Relaxed surfaces of PtVP6B5O26 (Pnc2)

Miller indices refer to the conventional cell with roughly a = 4.4 Å, b = 4.4 Å, c = 46.9 Å. A slab's termination, or an adsorbate's site, needn't be the most stable one. Unless it was free, the lattice is the bulk crystal's, which may come from another functional.

A (001) slab (10 B, 52 O, 12 P, 2 Pt and 2 V atoms), relaxed in r2SCAN with the first 63 atoms held:
78
Lattice="4.3731 0 0 0 4.3796 0 0 0 59.9326" pbc="T T F"
O 3.314 0.597 12.273
O 1.059 3.782 12.273
B 0 0 13.07
O 0.598 1.055 13.907
O 3.775 3.324 13.907
P 0 2.19 14.734
O 3.245 1.593 15.591
O 1.128 2.786 15.591
B 2.187 2.19 16.389
O 1.589 1.134 17.226
O 2.785 3.245 17.226
P 2.187 0 18.053
O 3.315 0.596 18.91
O 1.058 3.783 18.91
B 0 0 19.708
O 0.599 1.056 20.544
O 3.774 3.324 20.544
P 0 2.19 21.37
O 3.244 1.589 22.225
O 1.129 2.791 22.225
B 2.187 2.19 23.018
O 1.559 1.117 23.835
O 2.814 3.263 23.835
P 2.187 0 24.676
O 3.225 0.692 25.574
O 1.148 3.688 25.574
V 0 0 26.837
O 0.74 1.12 27.784
O 3.633 3.26 27.784
Pt 0 2.19 29.263
O 0.743 1.053 30.67
O 3.63 3.326 30.67
P 0 0 31.503
O 3.259 0.624 32.369
O 1.114 3.756 32.369
B 2.187 0 33.149
O 1.584 1.054 33.981
O 2.789 3.325 33.981
P 2.187 2.19 34.806
O 3.314 1.593 35.662
O 1.059 2.787 35.662
B 0 2.19 36.46
O 0.598 1.135 37.296
O 3.775 3.245 37.296
P 0 0 38.124
O 3.245 0.596 38.981
O 1.128 3.783 38.981
B 2.187 0 39.779
O 1.589 1.055 40.615
O 2.785 3.324 40.615
P 2.187 2.19 41.442
O 3.315 1.593 42.3
O 1.058 2.786 42.3
B 0 2.19 43.097
O 0.599 1.134 43.933
O 3.774 3.246 43.933
P 0 0 44.76
O 3.244 0.601 45.615
O 1.129 3.779 45.615
B 2.187 0 46.408
O 1.559 1.073 47.225
O 2.814 3.306 47.225
P 2.187 2.19 48.065
O 0.299 1.095 6.986
O 4.074 3.284 6.986
P 0 2.19 8.021
O 3.248 1.646 8.922
O 1.125 2.733 8.922
B 2.187 2.19 9.736
O 1.6 1.131 10.579
O 2.774 3.249 10.579
P 2.187 0 11.413
O 3.246 1.51 48.948
O 1.127 2.87 48.948
V 0 2.19 50.274
Pt 0 0 51.437
O 1.147 1.511 51.36
O 3.226 2.868 51.36

A (001) slab (10 B, 52 O, 12 P, 2 Pt and 2 V atoms), relaxed in r2SCAN with the first 63 atoms held:
78
Lattice="4.3731 0 0 0 4.3796 0 0 0 59.8602" pbc="T T F"
O 1.584 1.136 11.998
O 2.789 3.244 11.998
P 2.187 0 12.823
O 3.314 0.597 13.68
O 1.059 3.782 13.68
B 0 0 14.477
O 0.598 1.055 15.314
O 3.775 3.324 15.314
P 0 2.19 16.141
O 3.245 1.593 16.998
O 1.128 2.786 16.998
B 2.187 2.19 17.796
O 1.589 1.134 18.632
O 2.785 3.245 18.632
P 2.187 0 19.46
O 3.315 0.596 20.317
O 1.058 3.783 20.317
B 0 0 21.115
O 0.599 1.056 21.951
O 3.774 3.324 21.951
P 0 2.19 22.777
O 3.244 1.589 23.632
O 1.129 2.791 23.632
B 2.187 2.19 24.425
O 1.559 1.117 25.242
O 2.814 3.263 25.242
P 2.187 0 26.083
O 3.225 0.692 26.981
O 1.148 3.688 26.981
V 0 0 28.244
O 0.74 1.12 29.19
O 3.633 3.26 29.19
Pt 0 2.19 30.67
O 0.743 1.053 32.077
O 3.63 3.326 32.077
P 0 0 32.91
O 3.259 0.624 33.776
O 1.114 3.756 33.776
B 2.187 0 34.556
O 1.584 1.054 35.388
O 2.789 3.325 35.388
P 2.187 2.19 36.213
O 3.314 1.593 37.069
O 1.059 2.787 37.069
B 0 2.19 37.867
O 0.598 1.135 38.703
O 3.775 3.245 38.703
P 0 0 39.53
O 3.245 0.596 40.388
O 1.128 3.783 40.388
B 2.187 0 41.186
O 1.589 1.055 42.022
O 2.785 3.324 42.022
P 2.187 2.19 42.849
O 3.315 1.593 43.706
O 1.058 2.786 43.706
B 0 2.19 44.504
O 0.599 1.134 45.34
O 3.774 3.246 45.34
P 0 0 46.167
O 3.244 0.601 47.022
O 1.129 3.779 47.022
B 2.187 0 47.815
Pt 0 0 7.4
O 0.829 1.208 8.684
O 3.544 3.171 8.684
P 0 2.19 9.535
O 3.27 1.545 10.403
O 1.103 2.835 10.403
B 2.187 2.19 11.176
O 1.557 1.077 48.619
O 2.816 3.303 48.619
P 2.187 2.19 49.471
O 3.225 1.488 50.356
O 1.148 2.892 50.356
V 0 2.19 51.624
O 0.744 1.117 52.563
O 3.629 3.263 52.563
